Relaxed structures from a DFT study of randomly placed V vacancies in V3Si (Pm-3n); 6.2 per 100 lattice sites, or 8% of the V sites

They can include metastable forms, forms that only their symmetry keeps from distorting, and reference structures, such as a clean host or a free molecule. Many lattices were held, and may come from another functional. Learned potentials proposed many of the starting structures, and made any amorphous part.

A periodic cell (48 Si and 132 V atoms), relaxed in PBEsol with the lattice free:
180
Lattice="-0.0152 -9.2564 -9.1926 -0.0018 -9.2579 9.1942 -13.908 -0.0128 -0.0101" pbc="T T T"
Si -9.282 -9.243 -9.175
Si -11.608 -11.596 -6.868
V -12.755 -9.259 -6.894
V -1.175 -9.27 -6.887
V -10.496 -9.234 -6.893
V -8.139 -9.23 -6.87
V -5.831 -9.239 -6.877
V -3.464 -9.247 -6.908
Si -2.445 -6.95 -6.884
Si -6.97 -6.931 -6.839
V -13.92 -11.598 -5.753
V -9.289 -11.623 -5.761
V -4.661 -11.559 -5.758
V -4.691 -6.938 -5.584
V -9.262 -6.94 -5.44
Si -4.643 -13.844 -4.6
V -6.976 -12.794 -4.641
V -2.316 -12.779 -4.587
V -11.605 -12.73 -4.594
V -6.95 -10.428 -4.642
V -2.354 -10.419 -4.616
V -11.614 -10.232 -4.617
Si -9.248 -9.367 -4.614
Si -4.65 -9.283 -4.628
Si -0.071 -9.341 -4.587
V -7.004 -8.111 -4.56
V -2.314 -8.101 -4.599
V -7.008 -5.782 -4.58
V -2.276 -5.758 -4.617
V -13.908 -6.947 -3.786
V -13.918 -11.628 -3.465
V -9.302 -11.63 -3.464
V -4.641 -11.56 -3.46
Si -6.974 -11.601 -2.369
V -12.708 -4.644 -2.354
Si -7.023 -16.201 -2.259
Si -2.348 -16.195 -2.293
V -12.76 -13.895 -2.299
V -10.463 -13.901 -2.296
V -8.129 -13.892 -2.314
V -5.821 -13.871 -2.289
V -3.501 -13.867 -2.274
V -1.157 -13.877 -2.299
Si -11.615 -11.576 -2.329
Si -2.326 -11.569 -2.298
V -10.455 -9.265 -2.326
V -8.131 -9.282 -2.306
V -5.801 -9.297 -2.326
V -12.752 -9.249 -2.332
V -3.477 -9.245 -2.346
V -1.168 -9.242 -2.294
Si -11.612 -6.961 -2.324
Si -2.224 -6.929 -2.344
V -8.125 -4.658 -2.322
V -10.456 -4.639 -2.335
V -5.824 -4.647 -2.289
V -3.47 -4.635 -2.315
V -1.129 -4.623 -2.328
Si -11.594 -2.322 -2.273
Si -6.965 -2.331 -2.283
Si -2.326 -2.321 -2.294
Si -6.919 -6.995 -2.232
V -9.279 -6.979 -1.387
V -4.674 -16.192 -1.302
V -13.889 -6.95 -1.275
V -4.594 -6.96 -1.277
V -9.322 -11.559 -1.153
V -13.905 -2.379 -1.163
V -9.284 -2.351 -1.155
V -9.314 -16.203 -1.12
V -4.647 -11.576 -1.137
V -0.012 -11.511 -1.135
V -4.643 -2.306 -1.138
V -11.636 -10.404 -0.052
Si -4.683 -18.482 0.023
V -11.558 -17.337 -0.031
V -6.988 -17.322 0.043
V -2.409 -17.341 0
V -11.566 -15.056 -0.01
V -6.983 -15.002 0.038
V -2.398 -15.033 0.019
Si -9.266 -13.888 0.006
Si -4.694 -13.897 0.002
Si -0.012 -13.813 0.017
V -11.596 -12.763 0.019
V -2.34 -12.764 0.001
V -6.965 -12.572 0.001
V -2.304 -10.389 -0.023
Si -9.342 -9.24 -0.028
Si -4.584 -9.215 -0.046
Si -0.015 -9.21 0.011
V -6.945 -8.343 0.015
V -11.612 -8.085 0.007
V -2.301 -8.067 -0.049
V -6.922 -5.898 -0.006
V -11.563 -5.836 -0.012
V -2.321 -5.807 -0.045
Si -13.893 -4.682 -0.019
Si -9.254 -4.685 -0.025
Si -4.64 -4.682 -0.027
V -11.588 -3.505 -0.018
V -6.956 -3.527 -0.018
V -2.308 -3.505 -0.009
V -6.968 -1.148 -0.004
V -2.317 -1.12 0.002
Si -0.002 -0.052 0.006
V -11.592 -1.138 0.062
V -4.618 -11.567 1.145
V -13.883 -6.961 1.139
V -9.257 -6.991 1.09
V -13.896 -2.354 1.138
V -9.296 -2.311 1.136
V -4.634 -2.336 1.135
V -4.692 -16.183 1.159
V -9.306 -11.597 1.166
V -0.015 -11.529 1.167
V -4.602 -6.944 1.246
V -9.264 -16.182 1.263
Si -11.556 -16.194 2.283
V -10.497 -13.888 2.318
V -8.138 -13.888 2.32
V -5.817 -13.881 2.305
V -3.462 -13.917 2.276
V -1.14 -13.891 2.325
V -12.728 -13.845 2.325
Si -6.939 -11.572 2.347
Si -2.308 -11.622 2.292
Si -11.607 -11.548 2.268
V -8.042 -9.281 2.284
V -5.563 -9.256 2.339
V -12.82 -9.249 2.285
V -10.419 -9.248 2.256
V -1.367 -9.222 2.288
Si -11.59 -6.99 2.324
Si -6.961 -7.008 2.257
Si -2.242 -6.871 2.275
V -12.732 -4.681 2.3
V -10.429 -4.679 2.274
V -8.092 -4.688 2.284
V -5.787 -4.672 2.255
V -3.49 -4.637 2.28
V -1.142 -4.62 2.319
Si -6.96 -2.331 2.262
Si -2.317 -2.324 2.287
V -4.631 -11.611 3.443
V -9.271 -11.533 3.424
V -0.025 -11.508 3.444
V -9.274 -6.987 3.416
V -13.907 -6.965 3.485
Si -4.638 -13.872 4.579
Si -13.915 -13.773 4.595
Si -9.277 -13.773 4.575
V -11.597 -12.712 4.575
V -6.945 -12.739 4.607
V -2.324 -12.722 4.584
V -6.937 -10.387 4.612
V -2.374 -10.365 4.609
Si -9.22 -9.233 4.577
Si -0.116 -9.182 4.586
V -11.62 -8.328 4.58
V -6.941 -8.114 4.562
V -2.387 -8.075 4.583
V -11.601 -5.87 4.59
V -7.001 -5.804 4.613
V -2.241 -5.785 4.616
Si -13.864 -4.681 4.601
Si -9.307 -4.678 4.58
Si -4.665 -9.313 4.685
V -4.662 -11.62 5.749
V -9.277 -11.522 5.726
V -0.019 -11.481 5.732
V -9.259 -6.966 5.742
V -13.905 -6.964 5.928
Si -11.544 -6.975 6.841
V -12.777 -9.267 6.912
V -10.437 -9.263 6.937
V -8.12 -9.251 6.885
V -5.814 -9.281 6.933
V -3.497 -9.272 6.937
V -1.178 -9.26 6.894

A periodic cell (48 Si and 132 V atoms), relaxed in PBEsol with the lattice free:
180
Lattice="4.6294 -9.2605 4.5686 13.8709 4.6244 0.0058 -0.0081 4.6659 13.7853" pbc="T T T"
Si 13.842 4.599 0.019
V 13.871 2.32 1.187
V 9.207 2.258 1.368
Si 6.846 -2.393 2.288
V 5.746 -0.092 2.328
V 1.135 -0.005 2.279
V 3.441 -0.036 2.337
V 12.697 -0.03 2.304
V 15.033 -0.027 2.326
Si 6.83 2.209 2.276
Si 11.583 2.313 2.312
V 12.64 4.621 2.277
Si 2.337 -2.35 2.375
V 8.052 -0.067 2.353
V 10.371 -0.014 2.35
V 13.862 -2.302 3.4
V 4.583 2.358 3.427
V 13.903 2.293 3.485
V 4.594 -2.328 3.713
Si 4.715 -4.664 4.533
V 16.143 -3.23 4.514
V 6.952 3.503 4.536
Si 13.864 4.646 4.533
V 6.95 -8.129 4.604
V 6.987 -5.767 4.597
V 11.6 -5.796 4.57
Si 9.323 -4.719 4.614
Si 13.927 -4.626 4.57
V 7.04 -3.511 4.558
V 11.679 -3.502 4.58
V 6.786 -1.14 4.612
V 11.548 -1.142 4.585
Si 9.219 -0.035 4.632
Si 13.82 -0.005 4.576
Si 4.528 0.079 4.624
V 6.907 1.124 4.593
V 11.576 1.129 4.628
V 2.266 1.173 4.576
V 11.593 3.516 4.583
V 2.346 -3.717 4.662
V 2.284 -1.266 4.653
V 9.265 2.365 5.52
V 4.625 -6.957 5.579
V 9.201 -7.01 5.715
V 13.924 -2.301 5.735
V 4.616 2.374 5.72
V 13.85 2.31 5.762
V 5.592 -4.676 6.827
V 8.08 -4.655 6.818
Si 16.209 -2.353 6.842
Si 6.911 -2.329 6.826
V 5.724 0.034 6.842
V 10.453 0.074 6.849
Si 6.951 2.354 6.845
Si 6.889 -6.941 6.858
V 10.616 -4.67 6.857
V 14.903 -4.595 6.917
Si 2.215 -2.305 6.902
Si 11.646 -2.217 6.864
V 3.194 0.105 6.914
V 8.079 0.075 6.865
V 12.922 0.102 6.906
Si 11.567 2.369 6.872
Si 2.321 2.473 6.875
V 8.127 4.646 6.893
V 10.482 4.661 6.91
V 12.926 4.65 6.904
V 9.292 -2.32 7.737
V 4.535 -2.213 7.737
V 4.611 -6.911 7.947
V 13.925 -2.275 7.996
V 4.601 2.34 8.004
V 9.264 2.315 7.961
V 13.857 2.366 8.102
V 13.895 7.041 8.07
V 6.915 -1.141 9.046
V 6.932 -5.727 9.096
Si 9.27 -4.566 9.077
V 11.579 -3.452 9.131
V 6.933 -3.442 9.058
V 11.566 -1.128 9.148
Si 4.589 0.018 9.105
Si 9.248 -0.002 9.122
V 6.927 1.169 9.15
Si 4.622 -4.574 9.162
Si 13.918 -4.526 9.249
V 16.225 -3.428 9.173
V 2.289 -1.136 9.197
V 16.188 -1.137 9.182
Si 13.874 0.08 9.247
V 2.287 1.2 9.186
V 11.571 1.179 9.16
V 16.194 1.208 9.185
V 6.943 3.488 9.155
V 11.593 3.483 9.197
V 2.311 3.587 9.204
Si 9.257 4.609 9.201
V 11.565 5.797 9.21
Si 13.85 4.653 9.305
V 4.63 -2.272 10.22
V 9.276 -2.295 10.209
V 4.644 -6.903 10.286
V 13.914 -2.24 10.309
V 4.601 2.34 10.307
V 9.203 2.31 10.324
V 13.864 7.001 10.345
V 13.868 2.342 10.564
Si 6.959 -2.274 11.341
V 10.409 -4.6 11.404
V 8.107 -4.536 11.423
V 3.478 0.038 11.434
V 5.763 -0.005 11.423
V 8.093 0.016 11.436
V 10.388 0 11.44
Si 16.288 2.337 11.45
V 5.788 -4.52 11.462
Si 11.578 -2.307 11.451
Si 16.228 -2.308 11.481
V 12.711 0.001 11.504
V 15.064 0.019 11.472
V 17.37 0.02 11.457
Si 2.3 2.334 11.492
Si 6.906 2.306 11.494
Si 11.456 2.326 11.473
V 3.468 4.636 11.474
V 5.779 4.648 11.491
V 8.093 4.607 11.532
V 10.385 4.659 11.521
Si 11.551 6.979 11.526
V 12.683 4.655 11.553
V 15.024 4.655 11.558
V 4.672 -2.255 12.633
V 9.286 -2.274 12.593
V 13.899 -2.35 12.61
V 4.622 2.306 12.654
V 9.182 2.317 12.703
V 9.256 6.969 12.75
V 13.847 6.983 12.671
Si 9.24 -4.577 13.733
V 6.927 -3.215 13.743
V 16.221 1.18 13.724
V 16.176 3.499 13.737
Si 4.665 -4.524 13.784
V 11.568 -3.466 13.753
V 11.57 -1.129 13.781
V 16.231 -1.122 13.787
Si 13.897 -0.071 13.778
Si 4.552 0.006 13.792
Si 9.3 0.055 13.798
V 6.911 0.971 13.789
V 2.293 1.18 13.847
V 11.557 1.18 13.779
V 6.937 3.398 13.823
V 2.302 3.49 13.805
V 11.475 3.494 13.818
Si 4.627 4.588 13.805
Si 13.833 4.714 13.839
V 6.926 5.779 13.803
V 11.497 5.828 13.844
V 11.523 8.189 13.842
Si 9.203 4.637 13.853
V 13.824 2.315 14.705
V 9.302 -2.273 14.912
V 13.895 -2.326 14.934
V 4.582 2.274 14.999
V 4.564 -2.304 15.149
V 9.227 2.327 15.128
Si 16.053 2.321 15.938
V 5.795 -4.618 16.062
Si 6.995 -2.322 16.107
Si 11.607 -2.311 16.066
V 3.446 -0.001 16.124
V 5.76 -0.026 16.074
V 8.089 -0.007 16.11
V 10.419 -0.011 16.107
V 12.742 0.039 16.062
V 15.022 0.025 16.061
V 17.324 0.055 16.081
Si 11.601 2.324 16.061
V 9.308 -2.342 17.215

A periodic cell (48 Si and 132 V atoms), relaxed in PBEsol with the lattice free:
180
Lattice="0.0089 -9.1986 -9.3026 0.022 -9.1616 9.2661 -13.8105 -4.5669 -0.0188" pbc="T T T"
V -9.184 -11.532 -8.135
V -4.532 -11.447 -8.116
V -12.902 -13.79 -7.052
V -10.351 -13.792 -6.995
V -7.998 -13.78 -7.01
Si -11.536 -11.555 -6.967
Si -6.863 -11.501 -7.04
V -5.657 -9.197 -7.007
V -3.319 -9.092 -7.008
Si -2.282 -11.365 -6.93
V -9.227 -11.519 -5.836
V -0.054 -11.477 -5.85
V -4.524 -11.444 -5.829
V -0.04 -6.956 -5.81
Si -13.772 -18.312 -4.666
V -6.816 -15.018 -4.686
Si -9.013 -13.743 -4.676
Si -4.567 -13.719 -4.692
V -11.423 -12.852 -4.681
V -2.263 -12.516 -4.655
V -6.823 -12.44 -4.655
V -11.576 -10.424 -4.674
Si -9.306 -9.2 -4.676
Si -4.589 -9.177 -4.675
V -6.936 -8.265 -4.684
V -2.344 -5.967 -4.67
V -11.537 -16.995 -4.643
Si -13.718 -13.78 -4.597
V -2.254 -10.07 -4.617
Si -0.055 -4.652 -4.629
V -4.541 -16.028 -3.552
V -13.783 -16.023 -3.508
V -9.17 -16.025 -3.531
V -9.24 -11.507 -3.504
V -9.177 -6.902 -3.509
V -4.639 -6.937 -3.504
V -0.023 -6.937 -3.483
V -4.567 -11.437 -3.446
V -12.632 -18.352 -2.381
V -10.317 -18.348 -2.351
V -8.03 -18.303 -2.358
V -10.334 -13.774 -2.353
V -5.714 -13.752 -2.393
V -3.433 -13.752 -2.385
Si -11.522 -11.491 -2.363
Si -2.305 -11.435 -2.392
V -12.692 -9.192 -2.355
V -10.35 -9.181 -2.362
Si -6.917 -6.976 -2.38
Si -11.5 -6.878 -2.364
V -3.701 -4.575 -2.354
Si -11.501 -16.067 -2.263
Si -2.257 -16.054 -2.312
Si -6.86 -16.024 -2.311
V -12.682 -13.774 -2.255
V -8.037 -13.75 -2.321
V -1.102 -13.748 -2.338
Si -6.869 -11.503 -2.254
V -8.06 -9.237 -2.347
V -5.729 -9.234 -2.296
V -3.473 -9.168 -2.309
V -1.241 -4.592 -2.341
V -1.154 -9.178 -2.247
Si -2.349 -6.837 -2.244
V -13.78 -20.625 -1.205
V -9.182 -16.057 -1.21
V -4.536 -16.085 -1.202
V -9.197 -11.489 -1.177
V -13.793 -6.882 -1.196
V -9.176 -6.868 -1.186
V -0.021 -6.898 -1.156
V -0.031 -11.48 -1.147
V -4.635 -6.861 -1.145
V -4.6 -11.501 -0.97
V -11.46 -19.538 -0.057
V -6.867 -19.518 -0.085
V -2.24 -17.341 -0.056
V -2.279 -14.73 -0.075
Si -4.645 -13.848 -0.079
Si -9.195 -9.17 -0.077
Si -4.579 -9.147 -0.051
V -2.355 -3.144 -0.061
V -11.444 -21.814 -0.033
Si -13.714 -18.371 -0.024
Si -9.157 -18.37 -0.031
Si -4.573 -18.356 -0.037
V -11.443 -17.217 0.007
V -6.855 -17.208 0
V -11.544 -14.91 0.023
V -6.915 -14.92 -0.027
Si -9.227 -13.765 0
V -11.544 -12.594 -0.022
V -6.928 -12.612 0.02
V -2.294 -10.486 -0.023
V -11.519 -10.304 -0.013
V -6.871 -10.31 0.044
V -11.54 -8.025 -0.045
V -6.904 -8.03 -0.027
V -2.332 -8.036 0.037
V -11.481 -5.733 -0.043
V -6.843 -5.731 0.013
V -2.302 -5.667 -0.009
Si -9.141 -4.585 -0.048
Si -0.023 -4.583 -0.031
V -6.835 -3.416 -0.012
Si -0.063 -9.2 0.064
Si -4.512 -4.524 0.087
V -9.179 -16.073 1.14
V -4.58 -16.083 1.106
V -0.014 -16.115 1.118
V -0.03 -2.298 1.136
V -13.787 -16.069 1.155
V -9.227 -11.446 1.167
V -9.177 -6.865 1.169
V -0.034 -6.886 1.17
V -4.557 -6.826 1.15
Si -2.307 -15.976 2.154
V -3.444 -13.734 2.222
V -12.655 -18.403 2.312
V -10.34 -18.384 2.276
V -8.021 -18.386 2.284
Si -11.48 -16.071 2.315
Si -6.88 -16.095 2.317
V -12.707 -13.773 2.294
V -10.344 -13.769 2.321
V -5.733 -13.78 2.265
V -1.145 -13.796 2.329
V -8.006 -13.749 2.327
Si -11.545 -11.482 2.3
Si -6.943 -11.397 2.334
V -5.621 -9.159 2.251
V -1.399 -9.198 2.308
V -12.672 -9.113 2.308
V -8.199 -9.146 2.271
Si -6.876 -6.906 2.287
Si -11.558 -6.831 2.258
Si -2.286 -6.838 2.326
V -3.19 -4.496 2.307
Si -2.228 -11.524 2.351
V -5.661 -4.547 2.35
V -4.56 -11.415 3.218
V -4.574 -16.069 3.427
V -4.558 -6.82 3.444
V -9.158 -16.064 3.466
V 0.015 -11.49 3.468
V -9.196 -11.438 3.46
V 0.001 -6.861 3.456
V -9.22 -6.814 3.452
Si -4.563 -13.751 4.506
V -6.885 -10.006 4.494
V -11.526 -17.219 4.615
V -6.828 -14.961 4.588
V -11.476 -14.886 4.596
Si -9.126 -13.749 4.634
V -2.317 -12.676 4.617
V -11.482 -12.574 4.604
V -6.847 -12.513 4.562
V -2.283 -10.342 4.607
V -11.518 -10.216 4.584
Si 0.019 -9.177 4.59
Si -9.275 -9.11 4.633
Si -4.52 -9.148 4.596
V -2.248 -7.992 4.663
V -2.293 -5.694 4.659
V -4.626 -11.438 5.63
V -9.141 -11.425 5.73
V -0.017 -11.489 5.788
V -13.787 -11.438 5.752
Si -2.343 -11.501 6.839
V -12.624 -13.736 6.888
V -10.242 -13.742 6.916
V -7.783 -13.742 6.894
Si -11.467 -11.455 6.915
Si -6.88 -11.351 6.855
V -3.461 -9.175 6.931
V -1.14 -9.174 6.892
V -5.696 -9.114 6.926
V -4.609 -11.438 8.045
V -9.141 -11.45 8.058
Si -13.719 -13.737 9.147
